Relaxed point defects in AlTaO4 (C2/m)

Each is one defect in a periodic cell, named by the atoms that it adds and removes. Nearby atoms may have rearranged, and its site needn't be the most stable one. Unless it was free, the lattice is the bulk crystal's, which may come from another functional.

One O vacancy (Al16O63Ta16, charge -2), loosely relaxed in r2SCAN:
95
Lattice="1.9632 7.5566 -6.1511 1.9632 -7.5566 -6.1511 -10.1684 0 -6.1535" pbc="T T T"
Al -4.497 -0.005 -17.012
O -6.215 -0.002 -16.303
Al -3.962 -1.835 -14.306
O -4.311 -0.001 -14.34
Al -3.962 1.834 -14.307
O -5.912 -1.893 -14.188
O -5.912 1.891 -14.189
O 0.162 -0.001 -14.139
Ta -6.38 -3.788 -13.94
Ta -6.335 -0.001 -13.939
Ta -6.38 3.787 -13.941
O -3.803 -1.938 -12.473
O 2.228 0 -12.462
O -3.803 1.937 -12.473
O -6.562 -3.739 -12.125
O -0.494 -1.893 -12.138
O -6.533 -0.001 -12.132
O -0.493 1.89 -12.138
O -6.561 3.735 -12.126
Ta -3.954 -5.666 -10.671
Ta -3.956 -1.894 -10.669
Ta -3.956 1.892 -10.67
Ta -3.954 5.664 -10.671
Ta 2.123 -0.001 -10.643
O 1.609 -1.891 -10.473
O -4.44 -0.001 -10.48
O 1.61 1.889 -10.472
O -4.451 -3.777 -10.446
O -4.451 3.775 -10.446
Al -6.407 -3.787 -10.331
Al -0.335 -1.888 -10.332
Al -6.414 -0.001 -10.318
Al -0.335 1.886 -10.332
Al -6.407 3.785 -10.332
O -6.03 5.698 -10.152
O -6.029 -5.698 -10.15
O -2.153 -5.677 -10.051
O -8.226 -3.766 -10.061
O 0.022 -3.783 -10.099
O -6.028 -1.879 -10.089
O -2.158 -1.888 -10.061
O -8.217 -0.001 -10.096
O 0.022 -0.001 -10.095
O -6.028 1.878 -10.089
O -2.158 1.886 -10.062
O -8.226 3.764 -10.061
O 0.023 3.781 -10.099
O -2.152 5.675 -10.05
O -4.094 -5.703 -8.415
O -6.27 -3.797 -8.381
O 1.97 -3.782 -8.412
O -4.084 -1.875 -8.397
O -0.211 -1.891 -8.356
O 2.005 -0.001 -8.435
O -4.085 1.874 -8.397
O -0.211 1.889 -8.356
O -6.27 3.796 -8.381
O 1.97 3.78 -8.411
O -4.095 5.702 -8.416
O -0.215 -5.665 -8.343
O -6.297 -0.001 -8.308
O -0.215 5.664 -8.343
Al 0.164 -3.779 -8.118
Al -5.913 -1.898 -8.122
Al 0.187 -0.001 -8.13
Al -5.912 1.899 -8.122
Al 0.164 3.777 -8.117
O -1.807 -3.776 -7.989
O -1.79 -0.001 -7.993
O -1.807 3.775 -7.989
O -7.835 -1.901 -7.914
O -7.834 1.9 -7.917
Ta -2.295 -5.671 -7.8
Ta -2.288 -1.885 -7.793
Ta -2.288 1.884 -7.793
Ta -2.296 5.671 -7.8
Ta -8.355 0 -7.622
O 0.289 -3.766 -6.313
O -5.705 -1.957 -6.32
O 0.306 -0.001 -6.319
O -5.707 1.956 -6.32
O 0.289 3.765 -6.312
O -2.434 -1.874 -5.979
O -2.434 1.872 -5.979
Ta 0.145 -3.776 -4.493
Ta 0.179 -0.001 -4.501
Ta 0.145 3.774 -4.492
O -6.401 -0.001 -4.439
O -0.346 -1.881 -4.296
O -0.347 1.879 -4.297
Al -2.293 -1.882 -4.168
Al -2.293 1.88 -4.168
O -1.921 -0.001 -3.913
O 0.053 0 -2.152
Al -1.79 -0.001 -1.959

One O vacancy (Al16O63Ta16, charge -1, atomic moments summing to 0.7 μB), loosely relaxed in r2SCAN:
95
Lattice="1.9632 7.5566 -6.1511 1.9632 -7.5566 -6.1511 -10.1684 0 -6.1535" pbc="T T T"
Al -4.495 -0.01 -17.001
O -6.216 -0.001 -16.298
Al -3.964 -1.833 -14.303
O -4.32 0 -14.347
Al -3.964 1.834 -14.305
O -5.907 -1.89 -14.172
O -5.907 1.891 -14.173
O 0.162 0.001 -14.122
Ta -6.391 -3.785 -13.935
Ta -6.347 0.001 -13.938
Ta -6.39 3.787 -13.936
O -3.803 -1.931 -12.469
O 2.232 0.001 -12.455
O -3.805 1.933 -12.469
O -6.556 -3.726 -12.126
O -0.491 -1.89 -12.137
O -6.521 0 -12.136
O -0.49 1.89 -12.137
O -6.557 3.727 -12.127
Ta -3.948 -5.666 -10.667
Ta -3.951 -1.892 -10.668
Ta -3.951 1.893 -10.668
Ta -3.945 5.666 -10.667
Ta 2.128 0 -10.646
O -4.444 -3.778 -10.451
O 1.613 -1.89 -10.472
O -4.44 0.001 -10.478
O 1.614 1.892 -10.472
O -4.446 3.78 -10.451
Al -6.401 -3.786 -10.329
Al -0.334 -1.886 -10.325
Al -6.404 0.001 -10.315
Al -0.334 1.888 -10.325
Al -6.401 3.786 -10.329
O -6.026 -5.693 -10.151
O -6.029 5.698 -10.154
O -8.223 -3.771 -10.061
O 0.028 -3.782 -10.097
O -6.025 -1.881 -10.086
O -2.157 -1.885 -10.055
O -8.211 0.002 -10.107
O 0.029 0.001 -10.09
O -6.025 1.883 -10.086
O -2.157 1.888 -10.056
O -8.223 3.772 -10.061
O 0.028 3.783 -10.097
O -2.151 -5.678 -10.045
O -2.149 5.679 -10.046
O -4.095 -5.702 -8.409
O -6.274 -3.798 -8.376
O 1.969 -3.781 -8.4
O -4.088 -1.877 -8.389
O 2.003 0.001 -8.424
O -4.088 1.878 -8.389
O -6.275 3.8 -8.377
O 1.969 3.782 -8.4
O -4.095 5.702 -8.41
O -0.219 -5.664 -8.336
O -0.214 -1.89 -8.35
O -6.308 0.001 -8.308
O -0.214 1.891 -8.35
O -0.219 5.665 -8.336
Al 0.159 -3.778 -8.115
Al -5.919 -1.9 -8.121
Al 0.18 0.001 -8.123
Al -5.919 1.901 -8.12
Al 0.159 3.779 -8.115
O -1.808 -3.777 -7.976
O -1.792 0.001 -7.981
O -1.808 3.778 -7.976
O -7.84 -1.915 -7.904
O -7.84 1.916 -7.903
Ta -2.303 -5.67 -7.793
Ta -2.297 -1.883 -7.787
Ta -2.297 1.885 -7.788
Ta -2.303 5.672 -7.793
Ta -8.365 0 -7.628
O 0.29 -3.767 -6.305
O -5.717 -1.946 -6.314
O 0.302 0.001 -6.309
O -5.719 1.948 -6.314
O 0.29 3.768 -6.305
O -2.435 -1.875 -5.979
O -2.436 1.875 -5.979
Ta 0.154 -3.774 -4.494
Ta 0.187 0 -4.494
Ta 0.153 3.775 -4.494
O -6.415 -0.001 -4.447
O -0.344 -1.883 -4.301
O -0.345 1.884 -4.302
Al -2.29 -1.881 -4.164
Al -2.292 1.882 -4.165
O -1.92 0.001 -3.913
O 0.046 0 -2.159
Al -1.793 0.001 -1.959

N in place of one O atom (Al16NO63Ta16, charge +1, atomic moments summing to 1.4 μB), loosely relaxed in r2SCAN:
96
Lattice="1.9632 7.5566 -6.1511 1.9632 -7.5566 -6.1511 -10.1684 0 -6.1535" pbc="T T T"
Al -4.414 0 -16.346
O -6.248 0 -16.215
O -4.312 0 -14.462
Al -3.939 -1.91 -14.254
Al -3.939 1.91 -14.254
O -5.9 -1.888 -14.131
O 0.164 0 -14.14
O -5.9 1.887 -14.13
Ta -6.407 -3.763 -13.94
Ta -6.413 0 -13.947
Ta -6.407 3.763 -13.94
O -3.796 -1.911 -12.459
O 2.284 0 -12.481
O -3.796 1.911 -12.459
O -6.551 -3.782 -12.136
O -0.473 -1.892 -12.144
O -6.559 -0.001 -12.149
O -0.474 1.891 -12.144
O -6.552 3.781 -12.136
Ta -3.944 -5.663 -10.658
Ta -3.936 -1.895 -10.656
Ta 2.121 -0.001 -10.676
Ta -3.936 1.893 -10.656
Ta -3.945 5.661 -10.658
O -4.453 -3.781 -10.47
O 1.632 -1.89 -10.48
O -4.437 -0.001 -10.496
O 1.632 1.889 -10.481
O -4.453 3.78 -10.47
Al -6.361 0 -10.364
Al -6.401 -3.771 -10.325
Al -0.327 -1.895 -10.337
Al -0.327 1.894 -10.337
Al -6.401 3.77 -10.325
O -6.035 -5.665 -10.09
O -2.154 -5.668 -10.064
O 0.046 -3.78 -10.109
O -6.032 -1.885 -10.096
O -2.146 -1.892 -10.063
O -8.225 0 -10.109
O 0.046 0 -10.122
O -6.032 1.885 -10.096
O -2.146 1.892 -10.063
O 0.046 3.78 -10.109
O -6.035 5.665 -10.09
O -2.154 5.668 -10.064
O -8.219 -3.755 -10.045
O -8.219 3.755 -10.045
O -4.091 -5.669 -8.4
O -0.213 -5.672 -8.364
O 1.977 -3.78 -8.396
O -4.081 -1.886 -8.401
O -0.21 -1.89 -8.366
O -6.273 0 -8.389
O 1.974 0 -8.408
O -4.081 1.885 -8.401
O -0.21 1.889 -8.366
O 1.977 3.779 -8.396
O -4.091 5.668 -8.4
O -0.213 5.671 -8.364
O -6.287 -3.766 -8.345
O -6.287 3.766 -8.346
Al 0.149 0 -8.167
Al 0.155 -3.779 -8.13
Al -5.889 -1.897 -8.122
Al -5.889 1.896 -8.122
Al 0.155 3.778 -8.13
O -1.791 -3.779 -7.987
Ta -8.343 0 -8.04
O -1.794 0 -7.999
O -1.791 3.779 -7.987
O -7.878 -1.867 -7.934
O -7.877 1.867 -7.932
Ta -2.296 -5.665 -7.794
Ta -2.286 -1.889 -7.795
Ta -2.286 1.889 -7.795
Ta -2.296 5.665 -7.794
O 0.294 0 -6.356
O 0.309 -3.776 -6.319
O -5.77 -1.872 -6.316
O -5.769 1.872 -6.315
O 0.309 3.776 -6.319
O -2.431 -1.886 -5.991
N -8.492 -0.001 -5.956
O -2.432 1.885 -5.991
Ta 0.111 0 -4.575
Ta 0.159 -3.78 -4.517
Ta 0.159 3.778 -4.517
O -0.337 -1.884 -4.327
O -6.425 0 -4.323
O -0.337 1.883 -4.327
Al -2.3 -1.901 -4.183
Al -2.3 1.9 -4.183
O -1.922 0 -3.97
O 0.007 0 -2.241
Al -1.833 0 -1.988

N in place of one O atom (Al16NO63Ta16, charge +3), loosely relaxed in r2SCAN:
96
Lattice="1.9632 7.5566 -6.1511 1.9632 -7.5566 -6.1511 -10.1684 0 -6.1535" pbc="T T T"
Al -4.54 -0.173 -16.693
O -6.285 -0.196 -16.192
N -4.689 1.308 -14.792
O -5.974 1.844 -14.366
Al -3.836 -2.2 -14.208
O -5.718 -1.854 -14.09
O 0.187 -0.021 -14.14
Ta -6.396 -3.778 -13.963
Ta -6.49 -0.074 -13.996
Ta -6.432 3.864 -13.977
Al -3.494 2.443 -13.894
O 2.272 -0.02 -12.495
O -3.749 -1.942 -12.447
O -3.686 1.984 -12.297
O -6.573 -3.79 -12.155
O -6.52 0.064 -12.196
O -6.496 3.727 -12.17
O -0.488 -1.905 -12.133
O -0.448 1.879 -12.118
Ta 2.087 -0.043 -10.708
Ta -3.869 -5.709 -10.647
Ta -3.95 -1.93 -10.636
Ta -3.938 5.672 -10.63
O -4.565 -3.872 -10.465
O 1.596 -1.916 -10.495
O -4.416 -0.028 -10.493
Ta -3.931 1.873 -10.49
Al -6.463 -3.652 -10.375
Al -6.396 0.01 -10.378
O 1.66 1.855 -10.442
Al -6.398 3.714 -10.354
O -4.46 3.793 -10.418
Al -0.341 -1.927 -10.328
Al -0.312 1.87 -10.301
O -2.108 -5.713 -10.102
O 0.059 -3.806 -10.094
O -2.169 -1.956 -10.052
O -6.04 -1.858 -10.126
O -8.214 -0.014 -10.096
O 0.038 -0.018 -10.11
O -6.024 1.861 -10.091
O 0.049 3.748 -10.101
O -2.157 5.677 -10.06
O -6.424 -5.867 -10.025
O -8.231 -3.722 -10.035
O -2.128 1.873 -9.997
O -8.194 3.801 -10.045
O -6.039 5.675 -9.998
O -0.178 -5.687 -8.354
O -3.969 -5.594 -8.433
O 1.998 -3.728 -8.395
O -4.105 -1.935 -8.405
O -0.228 -1.903 -8.361
O 1.931 -0.097 -8.376
O -6.282 0.008 -8.369
O -4.082 1.868 -8.355
O 1.968 3.771 -8.38
O -0.211 5.642 -8.361
O -4.078 5.697 -8.386
O -6.27 -3.686 -8.345
O -0.202 1.863 -8.333
O -6.255 3.668 -8.339
Al 0.178 -3.763 -8.136
Al -5.905 -1.797 -8.103
Al 0.108 -0.032 -8.14
Al -5.91 1.834 -8.097
Al 0.148 3.758 -8.125
O -1.769 -3.795 -7.985
O -7.878 -1.868 -7.999
O -1.82 -0.027 -7.986
O -7.89 1.901 -7.978
O -1.795 3.765 -7.977
Ta -8.398 0.028 -7.902
Ta -2.296 -1.911 -7.786
Ta -2.259 1.871 -7.755
Ta -2.265 5.649 -7.772
Ta -2.159 -5.685 -7.75
O 0.314 -3.814 -6.327
O -5.793 -1.87 -6.292
O 0.282 -0.025 -6.345
O -5.764 1.84 -6.293
O 0.318 3.767 -6.321
O -8.595 -0.052 -6.101
O -2.461 -1.933 -5.99
O -2.396 1.877 -5.966
Ta 0.144 -0.025 -4.551
Ta 0.14 -3.798 -4.533
Ta 0.17 3.762 -4.526
O -0.35 -1.915 -4.342
O -6.529 0.023 -4.293
O -0.304 1.875 -4.314
Al -2.293 -1.911 -4.186
Al -2.24 1.871 -4.175
O -1.919 -0.018 -3.97
O -0.005 -0.025 -2.303
Al -1.798 -0.047 -2.007

N in place of one O atom (Al16NO63Ta16, atomic moments summing to 0.7 μB), loosely relaxed in r2SCAN:
96
Lattice="1.9632 7.5566 -6.1511 1.9632 -7.5566 -6.1511 -10.1684 0 -6.1535" pbc="T T T"
Al -4.437 0 -16.492
O -6.258 -0.001 -16.214
O -4.308 -0.002 -14.52
Al -3.948 -1.893 -14.292
Al -3.948 1.891 -14.292
O -5.898 -1.89 -14.137
O 0.173 -0.001 -14.143
O -5.898 1.888 -14.137
Ta -6.397 -0.001 -13.953
Ta -6.398 -3.779 -13.942
Ta -6.398 3.777 -13.942
O -3.793 -1.884 -12.478
O 2.266 -0.001 -12.472
O -3.793 1.882 -12.478
O -6.552 -3.771 -12.14
O -0.477 -1.89 -12.144
O -6.547 -0.001 -12.148
O -0.477 1.887 -12.144
O -6.552 3.767 -12.14
Ta -3.92 -5.616 -10.662
Ta -3.945 -1.879 -10.672
Ta 2.121 -0.001 -10.667
Ta -3.945 1.875 -10.672
Ta -3.921 5.613 -10.662
O -4.468 -3.741 -10.466
O 1.623 -1.89 -10.477
O -4.457 -0.001 -10.478
O 1.622 1.887 -10.477
O -4.468 3.739 -10.466
Al -6.402 -3.77 -10.328
Al -0.33 -1.89 -10.332
Al -6.405 -0.001 -10.337
Al -0.33 1.887 -10.332
Al -6.402 3.768 -10.328
O -6.037 -5.641 -10.095
O -2.131 -5.623 -10.051
O -8.22 -3.772 -10.056
O 0.043 -3.776 -10.103
O -6.039 -1.877 -10.1
O -2.153 -1.886 -10.064
O -8.223 -0.001 -10.062
O 0.039 -0.001 -10.106
O -6.039 1.875 -10.1
O -2.153 1.884 -10.064
O -8.22 3.77 -10.056
O 0.043 3.774 -10.103
O -6.036 5.638 -10.095
O -2.132 5.621 -10.051
O -4.082 -5.699 -8.419
O 1.977 -3.776 -8.397
O -4.091 -1.878 -8.398
O -0.215 -1.889 -8.357
O 1.977 -0.001 -8.401
O -4.091 1.875 -8.398
O -0.215 1.887 -8.357
O 1.977 3.773 -8.397
O -4.082 5.696 -8.419
O -0.208 5.665 -8.35
O -0.208 -5.667 -8.35
O -6.278 -3.769 -8.341
O -6.287 -0.001 -8.346
O -6.278 3.766 -8.341
Al 0.158 -3.775 -8.127
Al -5.916 -1.884 -8.134
Al 0.156 -0.001 -8.131
Al -5.916 1.881 -8.134
Al 0.158 3.773 -8.127
O -1.797 -3.777 -7.978
O -7.87 -1.89 -7.982
O -1.795 -0.001 -7.986
O -7.87 1.887 -7.982
O -1.797 3.775 -7.978
Ta -2.285 -5.668 -7.797
Ta -2.299 -1.888 -7.795
Ta -8.365 -0.001 -7.8
Ta -2.299 1.886 -7.795
Ta -2.286 5.667 -7.797
O 0.304 -3.777 -6.317
O -5.769 -1.877 -6.316
O 0.302 -0.001 -6.321
O -5.769 1.875 -6.316
O 0.304 3.775 -6.317
O -2.44 -1.887 -5.991
O -8.517 -0.002 -5.995
O -2.44 1.885 -5.99
Ta 0.159 -3.781 -4.511
Ta 0.155 -0.002 -4.516
Ta 0.159 3.778 -4.511
N -6.377 -0.001 -4.376
O -0.341 -1.891 -4.324
O -0.341 1.888 -4.324
Al -2.286 -1.895 -4.18
Al -2.285 1.893 -4.18
O -1.927 -0.001 -3.954
O 0.012 -0.001 -2.253
Al -1.804 -0.001 -1.98

N in place of one O atom (Al16NO63Ta16, charge +2, atomic moments summing to 0.7 μB), loosely relaxed in r2SCAN:
96
Lattice="1.9632 7.5566 -6.1511 1.9632 -7.5566 -6.1511 -10.1684 0 -6.1535" pbc="T T T"
Al -4.559 0.019 -16.497
O -6.316 0.018 -16.198
O -4.317 0.025 -14.555
Al -3.917 -1.845 -14.31
Al -4.004 1.884 -14.269
O -5.863 -1.882 -14.158
O 0.17 0.028 -14.143
O -5.915 1.89 -14.104
Ta -6.386 -3.753 -13.953
Ta -6.436 -0.004 -13.96
Ta -6.416 3.791 -13.967
O -3.75 -1.827 -12.505
O 2.236 0.018 -12.461
O -3.756 1.896 -12.486
O -6.59 -3.76 -12.159
O -6.565 -0.046 -12.161
O -6.547 3.835 -12.163
O -0.492 -1.862 -12.142
O -0.491 1.898 -12.078
O -4.455 -3.754 -10.676
Ta -3.921 -1.832 -10.702
Ta 2.059 0.02 -10.663
Ta -3.938 1.874 -10.696
Ta -3.89 5.554 -10.715
O 1.604 -1.874 -10.466
O -4.46 0.014 -10.485
O -4.478 3.736 -10.462
Al -6.449 -3.753 -10.368
Al -6.427 -0.043 -10.375
O 1.593 1.91 -10.45
Al -6.412 3.819 -10.378
Ta -3.905 -5.52 -10.339
Al -0.335 -1.878 -10.327
Al -0.352 1.912 -10.266
O -6.053 1.884 -10.2
O -6.008 -5.684 -10.101
O -8.24 -3.78 -10.052
O 0.052 -3.761 -10.075
O -6.022 -1.901 -10.134
O -2.152 -1.885 -10.072
O 0.01 0.018 -10.085
O -8.205 3.789 -10.05
O 0.023 3.797 -10.084
O -5.963 5.749 -10.148
O -2.131 5.654 -10.075
O -2.097 -5.526 -10.013
O -8.222 0.028 -10.041
O -2.189 1.906 -10.02
O -4.083 -1.929 -8.458
O -4.07 5.773 -8.48
O -4.066 -5.721 -8.386
O -6.266 -3.8 -8.409
O 1.995 -3.766 -8.391
O -6.265 0.002 -8.4
O 1.945 0.004 -8.383
Al -5.963 1.877 -8.375
O -6.245 3.784 -8.383
O 1.963 3.797 -8.386
O -0.197 -5.646 -8.296
O -0.235 -1.869 -8.341
O -4.171 1.893 -8.292
O -0.248 1.909 -8.325
O -0.226 5.681 -8.338
Al -5.892 -1.91 -8.168
Al 0.176 -3.734 -8.109
Al 0.126 0.019 -8.109
Al 0.139 3.794 -8.111
O -7.831 -1.88 -7.995
O -1.832 0.024 -7.976
O -1.839 3.793 -7.968
O -1.806 -3.766 -7.945
O -7.739 1.899 -7.862
Ta -2.303 -1.868 -7.786
Ta -8.344 -0.006 -7.793
Ta -2.338 1.906 -7.752
Ta -2.291 5.69 -7.79
Ta -2.204 -5.652 -7.698
O -5.71 -2.004 -6.36
O 0.294 -3.756 -6.306
O 0.283 0.018 -6.304
O 0.29 3.798 -6.307
O -2.447 -1.858 -5.985
O -8.505 -0.005 -5.982
O -2.455 1.905 -5.948
O -5.738 0.821 -5.786
N -6.155 0.084 -4.725
Ta 0.13 -3.764 -4.506
Ta 0.153 0.016 -4.507
Ta 0.16 3.803 -4.507
O -0.349 -1.87 -4.305
O -0.328 1.911 -4.3
Al -2.281 -1.872 -4.175
Al -2.239 1.919 -4.145
O -1.919 0.029 -3.921
O 0.034 0.024 -2.219
Al -1.787 -0.003 -1.963

N in place of one O atom (Al32NO127Ta32, charge -1), loosely relaxed in r2SCAN:
192
Lattice="12.1316 7.5566 0.0024 -12.1316 7.5566 -0.0024 8.2052 0 12.3046" pbc="T T T"
O -10.534 7.56 0.15
O 1.641 3.79 0.163
O -4.4 5.668 0.165
O 7.728 5.668 0.163
O 1.647 7.558 0.165
O -4.4 9.446 0.164
O 7.729 9.447 0.163
O 1.641 11.324 0.164
Ta -1.808 3.78 1.639
Ta -7.869 5.721 1.627
Ta 4.25 5.655 1.639
Ta -1.813 7.557 1.641
Ta 10.334 7.557 1.642
Ta -7.868 9.394 1.627
Ta 4.25 9.459 1.639
Ta -1.808 11.335 1.639
O 3.734 3.801 1.844
O -2.311 5.668 1.827
O 9.828 5.669 1.829
N -8.337 7.558 1.796
O 3.748 7.557 1.834
O -2.311 9.447 1.828
O 9.827 9.446 1.829
O 3.735 11.314 1.844
Al 1.812 3.782 1.98
Al -4.267 5.665 1.981
Al 7.87 5.671 1.977
Al -10.285 7.56 1.965
Al 1.805 7.557 1.98
Al -4.267 9.449 1.981
Al 7.87 9.444 1.977
Al 1.813 11.333 1.98
O 2.144 1.91 2.216
O -3.884 3.774 2.199
O -0.017 3.791 2.246
O 2.155 5.678 2.209
O 6.05 5.666 2.25
O -3.888 7.557 2.201
O -0.021 7.557 2.247
O 8.245 7.557 2.2
O 2.155 9.437 2.209
O -3.884 11.34 2.199
O -0.017 11.323 2.246
O 2.146 13.204 2.215
O -6.067 5.647 2.272
O 12.123 7.558 2.25
O 6.05 9.448 2.25
O -6.066 9.468 2.272
O 4.109 1.931 3.931
O -1.951 3.776 3.904
O 4.11 5.679 3.918
O -1.955 7.557 3.907
O 10.184 7.557 3.904
O 4.11 9.435 3.918
O -1.951 11.337 3.904
O 4.108 13.184 3.931
O 1.91 3.791 3.966
O -4.126 5.666 3.953
O 7.998 5.67 3.95
O 1.913 7.557 3.961
O 14.047 7.556 3.971
O -4.126 9.448 3.953
O 7.998 9.444 3.95
O 1.909 11.323 3.966
Al 2.289 1.896 4.161
Al 8.36 3.779 4.178
Al 2.287 5.672 4.176
Al -3.779 7.557 4.177
Al 8.363 7.557 4.173
Al 2.287 9.442 4.176
Al 8.36 11.335 4.178
Al 2.288 13.221 4.16
O 0.331 1.894 4.325
O 6.418 3.788 4.333
O 0.331 5.672 4.329
O -5.723 7.557 4.327
O 6.415 7.557 4.323
O 0.331 9.442 4.329
O 6.418 11.326 4.333
O 0.33 13.22 4.325
Ta 5.901 1.893 4.497
Ta -0.16 3.781 4.514
Ta 5.906 5.67 4.508
Ta -0.165 7.557 4.518
Ta 11.979 7.557 4.512
Ta 5.906 9.444 4.508
Ta -0.159 11.333 4.514
Ta 5.901 13.221 4.496
O 2.424 1.894 5.982
O 8.514 3.784 5.99
O 2.434 5.673 5.989
O -3.619 7.557 5.987
O 8.51 7.557 5.987
O 2.434 9.441 5.989
O 8.514 11.329 5.99
O 2.423 13.22 5.982
O 5.77 1.895 6.312
O -0.307 3.783 6.32
O 5.764 5.674 6.317
O -0.305 7.557 6.325
O 11.827 7.557 6.318
O 5.764 9.441 6.317
O -0.307 11.332 6.32
O 5.771 13.22 6.311
Ta 2.291 1.89 7.785
Ta 8.359 3.779 7.792
Ta 2.293 5.669 7.793
Ta -3.772 7.557 7.789
Ta 8.359 7.557 7.79
Ta 2.293 9.446 7.793
Ta 8.359 11.335 7.792
Ta 2.291 13.224 7.785
O 7.861 1.891 7.983
O 1.793 3.78 7.982
O 7.86 5.669 7.984
O 1.794 7.557 7.987
O 13.927 7.557 7.982
O 7.86 9.445 7.984
O 1.793 11.335 7.982
O 7.861 13.223 7.983
Al 5.906 1.89 8.117
Al -0.16 3.778 8.127
Al 5.907 5.668 8.125
Al -0.159 7.557 8.135
Al 11.973 7.557 8.126
Al 5.908 9.446 8.125
Al -0.16 11.336 8.127
Al 5.906 13.224 8.117
O -5.858 7.557 8.349
O 4.084 1.89 8.391
O 6.276 3.78 8.354
O 10.15 3.78 8.393
O 0.211 5.667 8.358
O 4.087 5.668 8.394
O 12.342 5.67 8.352
O -1.981 7.557 8.389
O 6.276 7.557 8.356
O 10.15 7.557 8.395
O 0.211 9.447 8.359
O 4.087 9.446 8.394
O 12.342 9.445 8.352
O 6.276 11.334 8.354
O 10.15 11.335 8.393
O 4.084 13.224 8.391
O -3.92 7.557 10.046
O 6.023 1.89 10.096
O 8.216 3.779 10.058
O 12.085 3.785 10.091
O 2.155 5.669 10.052
O 6.025 5.668 10.1
O 14.282 5.668 10.059
O -0.041 7.557 10.104
O 8.215 7.557 10.059
O 12.089 7.557 10.097
O 2.155 9.445 10.052
O 6.025 9.446 10.1
O 14.282 9.446 10.059
O 8.216 11.335 10.058
O 12.085 11.329 10.091
O 6.023 13.224 10.096
Al 6.394 3.778 10.327
Al 0.33 5.662 10.336
Al 12.458 5.668 10.33
Al 6.394 7.557 10.328
Al 18.525 7.557 10.327
Al 12.458 9.446 10.33
Al 0.33 9.452 10.336
Al 6.394 11.336 10.327
O 4.441 3.778 10.47
O -1.629 5.666 10.469
O 10.504 5.67 10.469
O 4.441 7.557 10.471
O 16.572 7.557 10.47
O -1.629 9.448 10.468
O 10.504 9.444 10.469
O 4.441 11.335 10.47
Ta 10.008 3.779 10.668
Ta 3.943 5.668 10.666
Ta 16.073 5.668 10.664
Ta -2.129 7.557 10.663
Ta 10.007 7.557 10.668
Ta 3.943 9.446 10.666
Ta 16.073 9.446 10.664
Ta 10.008 11.335 10.668
O 6.538 3.778 12.137
O 0.489 5.598 12.118
O 12.602 5.673 12.135
O 6.538 7.556 12.139
O 18.671 7.557 12.138
O 12.602 9.441 12.135
O 0.488 9.515 12.118
O 6.538 11.336 12.137

Ti in place of one Ta atom (Al16O64Ta15Ti, charge +1), loosely relaxed in r2SCAN:
96
Lattice="1.9632 7.5566 -6.1511 1.9632 -7.5566 -6.1511 -10.1684 0 -6.1535" pbc="T T T"
Al -4.405 -0.001 -16.465
O -6.261 0.043 -16.238
O -4.297 -0.013 -14.546
Al -3.946 -1.861 -14.254
Ti -6.435 -0.133 -14.288
Al -3.896 1.824 -14.242
O 0.179 -0.019 -14.137
O -5.933 -1.876 -14.011
Ta -6.425 -3.779 -13.914
O -5.928 1.824 -13.937
Ta -6.437 3.849 -13.915
O -6.338 0.984 -12.768
O -3.788 -1.901 -12.451
O 2.28 -0.012 -12.494
O -3.728 1.899 -12.453
O -6.585 -3.8 -12.109
O -0.494 -1.913 -12.146
O -0.477 1.875 -12.139
O -6.564 3.799 -12.118
Ta -3.962 -1.91 -10.655
Ta 2.074 -0.017 -10.698
Ta -3.955 1.889 -10.662
Ta -3.934 -5.669 -10.636
O -4.561 -0.009 -10.564
Ta -3.946 5.652 -10.64
O 1.611 -1.907 -10.512
O 1.604 1.868 -10.475
O -4.468 3.759 -10.454
O -4.478 -3.779 -10.444
Al -6.422 -3.82 -10.302
Al -0.347 -1.918 -10.34
Al -0.348 1.876 -10.332
Al -6.413 3.788 -10.298
O -8.141 0.001 -10.165
O -6.034 -5.683 -10.071
O -2.14 -5.68 -10.059
O 0.042 -3.801 -10.108
O -6.066 -1.886 -10.07
O -2.173 -1.891 -10.061
Al -6.347 0.017 -10.083
O 0.021 -0.021 -10.133
O -2.17 1.856 -10.057
O 0.042 3.767 -10.109
O -6.039 5.665 -10.093
O -2.15 5.653 -10.061
O -8.238 -3.879 -9.993
O -6.047 1.883 -10.046
O -8.227 3.802 -10.027
O 1.964 -0.102 -8.456
O -4.065 -5.69 -8.404
O -0.202 -5.685 -8.358
O 1.968 -3.786 -8.39
O -4.102 -1.886 -8.396
O -0.226 -1.91 -8.37
O -4.092 1.86 -8.393
O -0.216 1.868 -8.37
O 1.961 3.783 -8.379
O -4.088 5.667 -8.401
O -0.208 5.65 -8.36
O -6.333 -3.837 -8.324
O -6.297 3.806 -8.327
O -6.273 -0.003 -8.25
Al 0.152 -0.028 -8.152
Al 0.15 -3.793 -8.127
Al -5.906 -1.934 -8.083
Al -5.896 1.949 -8.076
Al 0.14 3.761 -8.124
O -1.795 -3.793 -7.983
O -7.873 -1.871 -7.978
O -1.797 -0.02 -7.989
O -7.86 1.894 -7.964
O -1.798 3.759 -7.989
Ta -2.272 -5.687 -7.787
Ta -2.296 -1.904 -7.79
Ta -8.369 0.026 -7.754
Ta -2.293 1.868 -7.789
Ta -2.292 5.653 -7.794
O 0.308 -3.797 -6.311
O -5.776 -1.951 -6.295
O 0.313 -0.02 -6.341
O -5.756 1.939 -6.288
O 0.304 3.749 -6.316
O -2.431 -1.904 -5.988
O -8.533 -0.001 -5.968
O -2.431 1.866 -5.988
Ta 0.144 -3.802 -4.512
Ta 0.19 -0.016 -4.54
Ta 0.154 3.762 -4.514
O -6.396 -0.006 -4.356
O -0.309 -1.903 -4.323
O -0.32 1.866 -4.325
Al -2.287 -1.899 -4.18
Al -2.281 1.868 -4.181
O -1.901 -0.019 -3.961
O 0.045 -0.007 -2.273
Al -1.794 -0.02 -2.001
